Relaxed crystal structures

MgNbPt2 (P4/mmm), relaxed in r2SCAN:
{"group": "P4/mmm", "cell": {"a": 2.879, "c": 7.634}, "sites": [["Mg", "1a", 0, 0, 0], ["Nb", "1b", 0, 0, 0.5], ["Pt", "2h", 0.5, 0.5, 0.2453]]}

MgNbPt2 (I4/mmm), relaxed in r2SCAN:
{"group": "I4/mmm", "cell": {"a": 4.123, "c": 7.595}, "sites": [["Mg", "2a", 0, 0, 0], ["Nb", "2b", 0, 0, 0.5], ["Pt", "4d", 0, 0.5, 0.25]]}

LaRhPt2 (R-3m), relaxed in r2SCAN:
{"group": "R-3m", "cell": {"a": 5.41, "c": 26.794}, "sites": [["La", "3a", 0, 0, 0], ["La", "6c", 0, 0, 0.1403], ["Rh", "3b", 0, 0, 0.5], ["Rh", "6c", 0, 0, 0.3323], ["Pt", "18h", 0.1658, 0.8342, 0.2511]]}

Pt2AgIn (P4/mmm), relaxed in r2SCAN:
{"group": "P4/mmm", "cell": {"a": 4.141, "c": 3.889}, "sites": [["Pt", "2e", 0, 0.5, 0.5], ["Ag", "1a", 0, 0, 0], ["In", "1c", 0.5, 0.5, 0]]}

LaPt2Al (Pnma), relaxed in r2SCAN:
{"group": "Pnma", "cell": {"a": 7.343, "b": 4.252, "c": 10.651}, "sites": [["La", "4c", 0.1541, 0.25, 0.141], ["Pt", "4c", 0.1359, 0.25, 0.8044], ["Pt", "4c", 0.213, 0.25, 0.4378], ["Al", "4c", 0.4686, 0.25, 0.8991]]}
